Relaxed structures from a DFT study of these cases:
- an O vacancy with added N near the interface of amorphous HfO2 on amorphous InGa3Zn2O8
- an O vacancy near the interface of amorphous HfO2 on amorphous InGa3Zn2O8

They can include metastable forms and reference structures, such as a clean host or a free molecule. Learned potentials proposed many of the starting structures, and made any amorphous part.

A periodic cell (Ga30Hf40In10NO159Zn20, net moment 1 μB), relaxed in r2SCAN:
260
Lattice="11 0 0 0 11 0 0 0 25.96" pbc="T T T"
O 6.326 8.339 0.006
Ga 0.899 4.826 0.192
O 0.658 1.312 0.386
Ga 1.836 9.332 0.554
O 4.551 5.72 0.733
O 4.302 10.968 0.664
O 0.561 8.025 0.817
O 3.478 8.434 0.907
Zn 4.784 1.87 0.986
O 10.293 5.81 0.956
In 9.761 2.417 1.102
O 7.702 9.941 1.326
Zn 7.296 0.833 1.716
O 1.856 5.483 1.683
O 7.203 5.841 1.713
Zn 7.098 7.945 1.798
In 9.799 9.795 1.83
O 1.059 10.339 1.941
Ga 1.425 1.269 2.137
O 6.235 2.6 2.14
Zn 5.727 4.554 2.076
Ga 4.518 9.754 2.096
O 3.178 2.006 2.186
Ga 0.53 6.751 2.272
O 9.055 7.766 2.335
O 0.611 3.01 2.392
O 9.357 0.838 2.477
Ga 8.917 5.585 2.529
In 3.491 6.746 2.455
O 8.914 3.698 2.561
Zn 2.655 3.819 2.709
O 5.248 8.059 2.865
O 5.785 0.039 2.991
O 1.731 7.832 3.16
O 4.26 4.889 3.382
O 3.36 10.141 3.483
Zn 7.565 2.843 3.627
O 10.61 5.777 3.565
Zn 4.069 0.987 3.713
Ga 1.52 9.638 3.738
Ga 0.186 4.05 3.892
O 10.325 9.621 3.988
O 1.19 0.733 4.071
O 8.191 6.034 4.286
In 10.099 0.778 4.51
In 9.079 7.932 4.493
Ga 6.761 10.629 4.476
O 1.919 4.256 4.571
Ga 5.457 7.864 4.721
O 7.116 8.863 4.695
O 8.03 0.958 4.939
O 3.486 6.891 4.889
O 10.258 2.948 5.036
O 6.613 3.543 5.096
Ga 3.483 5.042 5.17
O 3.696 1.946 5.276
Ga 7.227 5.174 5.544
O 1.638 9.306 5.603
O 5.906 6.417 5.725
O 5.882 0.214 5.985
In 1.918 1.216 6.029
Ga 2.775 8.013 6.144
Zn 5.071 2.889 6.167
O 4.592 8.675 6.359
O 9.75 7.887 6.46
O 10.825 0.306 6.557
Zn 0.033 9.299 6.698
Ga 7.458 1.092 6.771
Ga 10.461 3.385 6.806
O 4.086 4.514 6.848
Ga 4.758 10.363 7.132
O 1.069 2.632 7.318
O 10.547 5.133 7.298
O 7.947 5.182 7.268
O 3.049 -0.001 7.414
Zn 5.673 7.211 7.424
O 6.311 2.312 7.569
O 9.095 2.3 7.557
Ga 9.127 6.606 7.625
O 2.048 7.431 7.73
O 8.318 10.734 7.783
Ga 9.931 0.615 8.202
O 7.412 7.634 8.248
Zn 0.935 5.878 8.285
O 5.785 10.397 8.642
In 7.702 3.594 8.658
O 0.411 9.81 8.67
Ga 4.211 4.659 8.782
O 4.551 6.642 8.891
Ga 7.457 9.408 8.876
Ga 2.213 10.33 8.924
Zn 1.768 2.65 9.034
Zn 5.451 1.541 9.182
O 3.768 2.872 9.175
O 10.209 6.897 9.211
Ga 2.859 7.386 9.476
O 6.022 4.611 9.595
O 2.367 5.466 9.612
O 3.475 9.172 9.613
O 1.958 0.779 9.983
O 9.915 0.987 10.025
O 7.191 2.019 10.05
Ga 10.733 8.688 10.027
O 8.958 9.306 10.144
In 6.32 6.638 10.208
O 8.869 4.162 10.425
O 6.436 8.829 10.509
O 1.345 7.842 10.625
Ga 9.55 5.874 10.672
Ga 4.885 9.905 10.697
O 4.838 0.732 10.801
O 1.087 3.151 10.752
Ga 8.323 0.924 11.009
Zn 0.492 0.453 11.145
In 3.301 2.003 11.25
O 8.143 6.849 11.21
Ga 1.805 4.8 11.41
Zn 7.163 3.452 11.483
O 3.498 4.038 11.724
O 10.97 5.367 11.698
Ga 7.969 8.777 11.714
O 5.025 6.746 11.855
O 0.092 9.614 11.882
In 10.216 3.176 12.028
O 7.73 10.657 12.205
O 4.57 9.462 12.44
O 8.291 2.115 12.482
Ga 4.683 5.121 12.518
Ga 1.138 8.066 12.526
O 10.87 1.279 12.782
O 2.698 0.948 12.936
O 6.221 4.2 12.882
O 2.108 6.351 12.856
Zn 5.686 8.087 13.209
O 1.198 3.718 13.321
O 7.6 8.229 13.425
O 10.588 7.439 13.452
Zn 10.333 10.409 13.474
Zn 3.481 10.291 13.681
O 9.629 4.275 13.793
Hf 0.236 5.544 13.883
Hf 7.356 0.775 14.046
Hf 1.401 1.914 14.111
O 2.117 8.673 14.086
O 4.335 5.273 14.385
O 5.641 1.988 14.461
Zn 8.886 7.381 14.587
Hf 3.184 6.943 14.723
O 8.897 10.645 14.742
Hf 5.794 3.981 14.934
O 4.906 7.998 14.98
O 0.545 10.938 15.092
O 8.31 2.111 15.336
O 6.112 10.653 15.291
O 1.661 5.684 15.38
O 2.792 2.378 15.529
O 0.026 2.39 15.611
O 7.328 4.998 15.617
O 3.336 10.648 15.587
O 10.079 5.927 15.65
Hf 9.249 3.97 15.814
Hf 9.835 0.856 16.107
Hf 4.615 1.168 16.081
Hf 1.603 9.539 16.15
O 7.892 7.749 16.269
Hf 6.152 8.912 16.453
O 2.68 7.699 16.606
O 5.13 3.416 16.72
O 10.995 8.146 16.675
O 0.011 4.152 17.122
Hf 0.714 6.253 17.095
Hf 1.797 3.018 17.193
O 5.45 7.181 17.494
O 10.187 10.423 17.512
O 5.914 1.121 17.622
Hf 7.073 5.865 17.63
O 8.513 4.36 17.685
Hf 9.204 8.555 17.747
O 7.555 9.77 17.837
O 3.426 1.859 17.946
O 9.442 1.866 17.886
O 2.171 10.08 17.925
O 2.234 4.829 18.035
O 5.009 9.637 18.042
Hf 3.691 8.068 18.433
O 0.951 1.768 18.54
Hf 5.26 2.816 18.737
O 8.328 6.936 18.722
Hf 10.049 3.668 18.917
O 10.774 5.785 18.927
O 1.659 7.51 18.989
N 5.989 4.887 19.16
Hf 6.422 10.919 19.23
Hf 2.682 0.487 19.346
Hf 10.091 0.459 19.251
O 10.176 8.488 19.542
O 3.841 6.465 19.671
O 6.922 2.13 19.764
Hf 1.794 5.619 19.934
O 4.645 0.911 20.006
O 3.245 9.416 20.118
O 8.382 10.811 20.132
O 8.813 4.548 20.235
O 0.778 10.817 20.21
O 0.723 3.899 20.326
O 4.214 3.423 20.409
O 9.82 2.114 20.496
Hf 9.504 6.497 20.469
Hf 0.999 8.788 20.528
O 6.169 9.732 20.956
O 2.373 1.631 21.135
Hf 4.798 5.303 21.104
Hf 7.694 3.172 21.296
O 0.434 6.803 21.281
O 8.091 7.678 21.322
Hf 0.56 2.29 21.55
O 2.682 5.572 21.743
Hf 8.132 9.619 21.819
O 6.687 4.859 21.88
Hf 4.393 9.022 21.873
O 10.298 9.461 21.947
Hf 4.246 1.997 21.978
O 5.333 7.154 22.007
O 2.31 8.424 22.174
O 6.276 2.102 22.496
O 9.169 5.675 22.456
O 4.237 10.945 22.519
O 4.289 3.939 22.881
Hf 7.256 6.641 22.921
O 8.745 2.778 22.988
O 0.5 3.469 23.139
Hf 1.663 6.739 23.079
O 0.448 0.918 23.236
O 7.242 8.664 23.499
O 8.69 10.741 23.506
Hf 10.689 10.132 23.757
Hf 9.666 4.379 23.907
O 3.192 1.698 24.025
O 0.341 8.179 23.972
O 4.315 8.902 24.018
Hf 7.134 2.169 24.416
O 5.824 5.925 24.445
O 3.135 6.333 24.406
O 0.342 5.77 24.523
Hf 3.945 10.844 24.555
O 6.093 0.279 24.691
Hf 1.295 2.161 24.67
O 8.518 6.51 24.713
Hf 4.171 4.447 24.757
O 1.942 10.268 24.951
O 8.037 3.905 25.079
Hf 7.513 9.922 25.155
O 5.443 2.972 25.399
Hf 10.211 7.334 25.402
Hf 4.663 7.423 25.354
O 10.697 3.477 25.538
O 2.359 3.804 25.471
O 9.619 9.388 25.522
Zn 7.216 5.472 25.813
O 8.232 1.258 25.899

A periodic cell (Ga30Hf40In10NO159Zn20, charge +1), relaxed in r2SCAN:
260
Lattice="11 0 0 0 11 0 0 0 25.96" pbc="T T T"
O 6.293 8.4 0.002
Ga 0.862 4.841 0.205
O 0.615 1.318 0.346
Ga 1.809 9.323 0.569
O 4.486 5.714 0.713
O 4.309 10.985 0.666
O 0.587 7.976 0.782
O 3.464 8.453 0.911
Zn 4.766 1.901 0.974
O 10.263 5.813 0.964
In 9.697 2.452 1.066
O 7.675 9.962 1.35
Zn 7.263 0.857 1.738
O 1.827 5.482 1.696
O 7.166 5.859 1.706
Zn 7.078 7.956 1.782
In 9.765 9.83 1.842
O 1.005 10.345 1.923
Ga 1.375 1.285 2.112
O 6.211 2.616 2.125
Zn 5.707 4.573 2.11
Ga 4.506 9.759 2.103
O 3.139 2.013 2.151
Ga 0.497 6.753 2.279
O 9.047 7.781 2.315
O 0.565 3.021 2.364
O 9.322 0.878 2.46
O 8.869 3.713 2.546
Ga 8.885 5.595 2.528
In 3.453 6.756 2.468
Zn 2.632 3.821 2.702
O 5.223 8.062 2.862
O 5.753 0.052 2.995
O 1.691 7.854 3.15
O 4.233 4.893 3.376
O 3.321 10.161 3.458
Zn 7.549 2.845 3.636
O 10.576 5.782 3.572
Zn 4.031 1.003 3.692
Ga 1.486 9.66 3.732
Ga 0.163 4.054 3.881
O 1.161 0.749 4.049
O 10.287 9.646 3.987
O 8.149 6.053 4.272
In 10.073 0.801 4.504
In 9.055 7.941 4.485
Ga 6.735 10.641 4.476
O 1.895 4.246 4.559
Ga 5.446 7.868 4.715
O 7.096 8.876 4.684
O 8.004 0.976 4.928
O 3.45 6.883 4.87
O 10.226 2.961 5.027
O 6.581 3.556 5.085
Ga 3.458 5.036 5.17
O 3.674 1.965 5.255
Ga 7.204 5.182 5.543
O 1.614 9.316 5.592
O 5.875 6.419 5.72
O 5.863 0.229 5.984
In 1.898 1.235 6.012
Ga 2.746 8.013 6.122
Zn 5.054 2.884 6.17
O 4.565 8.68 6.335
O 9.732 7.89 6.448
O 10.81 0.323 6.546
Zn 0.003 9.313 6.676
Ga 7.448 1.101 6.768
Ga 10.437 3.391 6.8
O 4.066 4.512 6.844
Ga 4.733 10.365 7.117
O 1.051 2.646 7.308
O 10.528 5.138 7.292
O 7.932 5.18 7.263
O 3.028 0.014 7.391
Zn 5.651 7.221 7.417
O 6.305 2.317 7.571
O 9.081 2.303 7.562
Ga 9.116 6.605 7.614
O 2.031 7.417 7.707
O 8.31 10.744 7.775
Ga 9.925 0.618 8.204
O 7.402 7.635 8.227
Zn 0.927 5.867 8.274
O 5.772 10.389 8.619
In 7.689 3.598 8.667
O 0.381 9.82 8.653
Ga 4.204 4.654 8.779
Ga 7.446 9.408 8.85
O 4.544 6.64 8.887
Ga 2.188 10.332 8.891
Zn 1.76 2.654 9.017
Zn 5.457 1.528 9.177
O 3.764 2.859 9.152
O 10.2 6.896 9.204
Ga 2.847 7.381 9.444
O 6.011 4.608 9.599
O 2.365 5.456 9.602
O 3.456 9.168 9.553
O 1.942 0.768 9.969
O 9.907 1.004 10.035
Ga 10.716 8.684 10.006
O 7.173 2.038 10.079
O 8.945 9.326 10.125
In 6.326 6.633 10.19
O 8.865 4.154 10.438
O 6.426 8.822 10.482
O 1.334 7.834 10.597
Ga 9.557 5.867 10.67
Ga 4.863 9.88 10.651
O 4.838 0.701 10.786
O 1.129 3.138 10.761
Ga 8.305 0.925 11.006
Zn 0.481 0.445 11.139
In 3.306 1.989 11.202
O 8.151 6.852 11.187
Ga 1.841 4.799 11.412
Zn 7.206 3.469 11.527
O 3.538 4.014 11.704
O 10.97 5.322 11.694
Ga 7.954 8.796 11.681
O 5.074 6.682 11.867
O 0.088 9.604 11.86
In 10.256 3.147 12.016
O 7.704 10.674 12.211
O 4.49 9.349 12.36
O 8.334 2.103 12.498
Ga 4.728 5.064 12.524
Ga 1.134 8.037 12.489
O 10.964 1.292 12.818
O 2.107 6.321 12.827
O 2.802 0.937 12.929
O 6.258 4.151 12.976
Zn 5.68 8.068 13.182
O 1.266 3.724 13.33
O 10.587 7.409 13.41
O 7.582 8.246 13.376
Zn 10.373 10.408 13.465
Zn 3.424 10.204 13.592
O 9.69 4.201 13.827
Hf 0.24 5.519 13.873
Hf 7.426 0.797 14.069
Hf 1.542 1.941 14.091
O 2.095 8.611 14.067
O 4.301 5.227 14.385
Zn 8.925 7.478 14.517
O 5.736 2.021 14.675
Hf 3.173 6.914 14.712
O 8.933 10.684 14.737
Hf 5.766 4.02 15.01
O 4.917 7.928 14.97
O 0.542 10.815 15.054
O 6.121 10.578 15.226
O 8.463 2.148 15.346
O 1.659 5.649 15.37
O 3.03 2.437 15.475
O 3.312 10.539 15.502
O 7.314 5.104 15.638
O 10.073 5.959 15.629
O 0.401 2.218 15.764
Hf 9.128 4.106 15.822
Hf 4.591 0.953 16.03
Hf 9.944 0.863 16.109
O 7.968 7.918 16.137
Hf 1.561 9.459 16.141
Hf 6.17 8.838 16.406
O 2.689 7.663 16.605
O 10.996 8.123 16.705
O 5.465 3.917 17.033
Hf 1.842 3.019 17.131
O 10.947 4.128 17.082
Hf 0.688 6.221 17.077
O 5.984 1.055 17.526
O 5.469 7.121 17.527
O 10.105 10.388 17.504
O 8.384 4.236 17.741
Hf 9.14 8.477 17.747
O 3.539 1.843 17.831
Hf 6.784 5.575 17.825
O 9.544 1.843 17.894
O 7.498 9.659 17.916
O 2.16 10.121 17.876
O 2.188 4.866 18.026
O 4.968 9.652 17.971
Hf 3.68 8.099 18.444
O 1.095 1.808 18.538
Hf 5.393 2.638 18.653
O 8.186 6.822 18.682
Hf 10.032 3.665 18.913
O 10.732 5.801 18.9
O 1.658 7.545 18.995
Hf 6.457 10.853 19.239
Hf 10.085 0.424 19.259
Hf 2.679 0.529 19.288
O 10.143 8.455 19.552
O 6.989 1.961 19.742
N 5.921 4.528 19.706
O 3.881 6.637 19.825
Hf 1.787 5.663 19.922
O 4.631 1.028 20.01
O 4.468 3.943 19.965
O 3.23 9.491 20.099
O 8.402 10.75 20.118
O 0.814 10.862 20.217
O 0.688 3.963 20.322
O 8.775 4.552 20.255
O 9.891 2.093 20.45
Hf 9.463 6.522 20.447
Hf 0.975 8.808 20.527
O 2.451 1.858 21.033
O 6.141 9.781 20.985
Hf 7.475 3.31 21.215
O 0.424 6.822 21.26
O 8.063 7.715 21.327
Hf 4.731 5.485 21.392
Hf 0.574 2.332 21.512
O 2.627 5.566 21.763
Hf 8.147 9.651 21.85
Hf 4.336 9.048 21.861
O 10.297 9.506 21.946
Hf 4.198 1.907 22.081
O 5.347 7.271 22.114
O 6.64 4.954 22.151
O 2.283 8.438 22.16
O 6.189 2.134 22.441
O 9.204 5.766 22.457
O 4.149 10.947 22.53
O 4.209 3.933 22.838
O 8.611 2.9 22.898
Hf 7.326 6.701 22.998
O 0.43 3.484 23.122
Hf 1.594 6.76 23.091
O 0.501 0.933 23.192
O 8.713 10.815 23.516
O 7.331 8.712 23.558
Hf 10.696 10.172 23.769
Hf 9.622 4.394 23.88
O 3.181 1.696 24.031
O 0.289 8.197 23.957
O 4.291 8.925 24.019
O 3.136 6.356 24.347
Hf 7.12 2.182 24.367
O 0.325 5.793 24.536
O 5.809 5.949 24.492
O 6.057 0.302 24.624
Hf 3.912 10.827 24.607
Hf 1.257 2.198 24.658
O 8.515 6.433 24.75
Hf 4.143 4.472 24.773
O 1.911 10.258 24.961
O 8.07 3.835 25.152
Hf 7.512 10.005 25.189
O 5.427 2.992 25.352
Hf 4.653 7.444 25.363
Hf 10.184 7.355 25.418
O 10.679 3.492 25.514
O 2.336 3.827 25.457
O 9.619 9.414 25.543
Zn 7.186 5.393 25.827
O 8.171 1.216 25.866

A periodic cell (Ga30Hf40In10NO159Zn20, charge +2, net moment 1 μB), relaxed in r2SCAN:
260
Lattice="11 0 0 0 11 0 0 0 25.96" pbc="T T T"
Ga 0.865 4.84 0.203
O 0.656 1.322 0.349
Ga 1.84 9.347 0.551
O 4.321 10.976 0.633
O 4.542 5.724 0.662
O 0.651 7.967 0.765
O 10.289 5.818 0.941
O 3.488 8.453 0.89
Zn 4.78 1.882 0.997
In 9.749 2.43 1.105
O 7.675 9.952 1.349
O 1.857 5.489 1.68
O 7.193 5.871 1.706
Zn 7.284 0.86 1.762
Zn 7.091 7.963 1.799
In 9.777 9.826 1.863
O 1.019 10.342 1.915
Ga 1.407 1.282 2.121
O 6.231 2.609 2.143
Zn 5.758 4.559 2.117
Ga 4.525 9.778 2.094
O 3.162 2.015 2.164
Ga 0.525 6.758 2.275
O 9.076 7.778 2.315
O 0.584 3.019 2.372
O 9.329 0.863 2.481
O 8.876 3.709 2.542
Ga 8.904 5.588 2.544
In 3.475 6.768 2.468
Zn 2.657 3.83 2.692
O 5.237 8.073 2.85
O 5.769 0.058 3.002
O 1.712 7.857 3.153
O 4.262 4.912 3.349
O 3.333 10.17 3.442
O 10.6 5.774 3.553
Zn 4.048 1.005 3.713
Zn 7.573 2.845 3.66
Ga 1.5 9.666 3.728
Ga 0.192 4.053 3.895
O 1.175 0.75 4.046
O 10.303 9.644 3.995
O 8.174 6.044 4.287
In 10.09 0.8 4.522
O 1.93 4.259 4.543
In 9.066 7.941 4.493
Ga 6.747 10.652 4.492
Ga 5.458 7.88 4.712
O 7.11 8.883 4.666
O 8.021 0.985 4.945
O 3.477 6.894 4.86
O 10.235 2.968 5.03
O 6.585 3.563 5.092
Ga 3.492 5.046 5.158
O 3.688 1.964 5.273
Ga 7.214 5.183 5.563
O 1.624 9.331 5.584
O 5.901 6.439 5.722
O 5.884 0.234 6.003
In 1.905 1.238 6.02
Ga 2.756 8.026 6.106
Zn 5.069 2.882 6.193
O 4.571 8.692 6.327
O 9.727 7.902 6.459
O 10.82 0.334 6.551
Zn 0.012 9.319 6.672
Ga 7.481 1.105 6.792
Ga 10.427 3.393 6.81
O 4.094 4.53 6.833
Ga 4.735 10.371 7.121
O 1.056 2.666 7.296
O 10.512 5.148 7.281
O 7.921 5.176 7.291
O 3.028 0.017 7.402
Zn 5.642 7.229 7.419
O 6.325 2.314 7.593
O 9.095 2.303 7.6
Ga 9.1 6.611 7.619
O 2.01 7.45 7.686
O 8.328 10.751 7.814
Ga 9.958 0.605 8.241
Zn 0.906 5.896 8.247
O 7.391 7.637 8.248
O 5.777 10.373 8.623
In 7.684 3.596 8.72
O 0.351 9.869 8.658
Ga 4.207 4.671 8.768
O 4.531 6.661 8.892
Ga 7.44 9.409 8.874
Ga 2.177 10.356 8.906
Zn 1.745 2.67 9.01
O 3.757 2.873 9.117
Zn 5.502 1.487 9.175
O 10.165 6.912 9.209
Ga 2.823 7.404 9.42
O 5.994 4.619 9.596
O 2.34 5.487 9.564
O 3.442 9.182 9.557
O 1.946 0.794 9.985
Ga 10.684 8.717 10.005
O 9.932 1.023 10.086
O 7.175 2.035 10.132
In 6.328 6.634 10.182
O 8.914 9.349 10.163
O 8.813 4.163 10.512
O 6.407 8.813 10.517
O 1.308 7.881 10.573
O 1.114 3.169 10.748
Ga 9.528 5.878 10.677
Ga 4.846 9.868 10.668
O 4.843 0.687 10.773
Ga 8.307 0.882 11.008
In 3.361 2.05 11.136
Zn 0.527 0.489 11.211
O 8.139 6.87 11.233
Ga 1.833 4.856 11.36
O 10.976 5.357 11.646
Zn 7.215 3.426 11.66
O 3.517 4.077 11.651
Ga 7.927 8.779 11.734
O 0.064 9.651 11.848
O 5.172 6.621 11.918
In 10.299 3.103 11.997
O 7.67 10.657 12.231
O 4.446 9.336 12.379
O 8.392 2.039 12.524
Ga 4.769 5.005 12.543
Ga 1.102 8.092 12.467
O 2.075 6.384 12.775
O 2.923 1.078 12.91
O 0.089 1.312 12.944
O 6.053 3.826 13.094
Zn 5.652 8.053 13.191
O 1.26 3.792 13.326
O 10.548 7.461 13.378
Zn 10.292 10.412 13.449
O 7.559 8.25 13.464
Zn 3.382 10.279 13.551
O 9.623 4.235 13.703
Hf 0.177 5.557 13.786
O 2.081 8.665 14.044
Hf 7.409 0.824 14.066
Hf 1.744 2.088 14.111
O 4.217 5.258 14.339
Hf 3.101 6.92 14.637
Zn 8.885 7.449 14.572
O 8.822 10.666 14.766
O 5.741 1.879 14.919
O 4.86 7.895 14.967
O 0.27 10.527 15.116
Hf 5.336 3.826 15.185
O 6.106 10.46 15.208
O 8.548 2.132 15.306
O 1.579 5.706 15.278
O 3.037 10.811 15.402
O 3.204 2.848 15.499
O 7.067 4.93 15.547
O 9.973 5.956 15.537
Hf 8.929 4.128 15.644
O 0.687 1.917 15.834
Hf 9.958 0.818 16.086
Hf 1.535 9.441 16.115
Hf 4.707 0.598 16.22
O 7.84 7.563 16.327
Hf 6.121 8.733 16.367
O 2.593 7.638 16.578
O 10.879 8.093 16.736
O 10.946 4.053 16.88
Hf 0.591 6.185 16.966
Hf 1.893 2.987 17.157
O 5.394 4.077 17.26
O 4.738 9.789 17.484
O 8.451 4.37 17.623
Hf 6.88 5.719 17.621
O 5.381 7.214 17.63
O 9.964 10.386 17.559
O 6.04 1.144 17.674
Hf 9.084 8.47 17.81
O 3.524 1.799 17.877
O 9.548 1.845 17.878
O 7.368 9.607 17.949
O 2.133 10.083 17.884
O 2.093 4.858 17.975
Hf 3.572 8.135 18.39
O 1.038 1.785 18.635
Hf 10.108 3.653 18.75
Hf 5.293 2.726 18.796
O 10.701 5.794 18.821
O 8.152 6.833 18.79
O 1.58 7.618 19.044
Hf 10.18 0.468 19.234
Hf 2.71 0.463 19.336
Hf 6.562 10.966 19.307
O 10.037 8.422 19.595
N 6.142 5.055 19.73
O 3.671 6.47 19.665
O 7.008 2.087 19.794
Hf 1.672 5.68 19.861
O 4.708 0.93 19.996
O 3.476 9.472 20.021
O 8.915 4.438 20.147
O 0.84 10.753 20.191
O 8.458 10.831 20.152
O 0.686 3.917 20.251
O 4.256 3.459 20.376
Hf 9.367 6.412 20.412
O 9.83 2.078 20.543
Hf 0.828 8.752 20.587
O 6.586 4.746 20.986
O 6.241 9.752 20.982
O 2.429 1.654 21.117
Hf 4.522 5.4 21.189
Hf 7.949 3.047 21.278
O 0.269 6.748 21.315
O 8.182 7.693 21.438
Hf 0.615 2.351 21.517
O 2.505 5.505 21.725
Hf 4.42 9.07 21.839
Hf 8.215 9.656 21.856
Hf 4.281 2.043 21.985
O 5.351 7.135 21.995
O 10.329 9.513 21.981
O 2.313 8.379 22.056
O 8.682 5.381 22.403
O 6.333 2.238 22.471
O 4.26 10.978 22.489
O 4.321 4.015 22.876
Hf 7.222 6.793 23.015
O 8.799 2.694 23.093
O 0.479 3.507 23.108
Hf 1.616 6.746 23.081
O 0.489 0.946 23.204
O 7.269 8.727 23.532
O 8.737 10.76 23.54
Hf 10.743 10.185 23.814
Hf 9.607 4.392 23.94
O 3.204 1.735 23.997
O 0.345 8.209 23.964
O 4.309 8.922 23.983
O 3.142 6.365 24.339
Hf 7.127 2.178 24.429
O 5.844 5.934 24.397
O 0.284 5.782 24.482
Hf 3.942 10.869 24.539
O 6.087 0.299 24.633
Hf 1.284 2.201 24.646
O 8.555 6.515 24.679
Hf 4.16 4.469 24.802
O 1.932 10.277 24.933
O 8.022 3.906 25.132
Hf 7.53 10 25.208
O 5.423 2.982 25.391
O 2.332 3.848 25.447
Hf 10.225 7.371 25.424
Hf 4.642 7.46 25.359
O 10.678 3.481 25.528
O 9.648 9.418 25.564
Zn 7.206 5.499 25.814
O 8.202 1.216 25.9
O 6.333 8.351 25.934
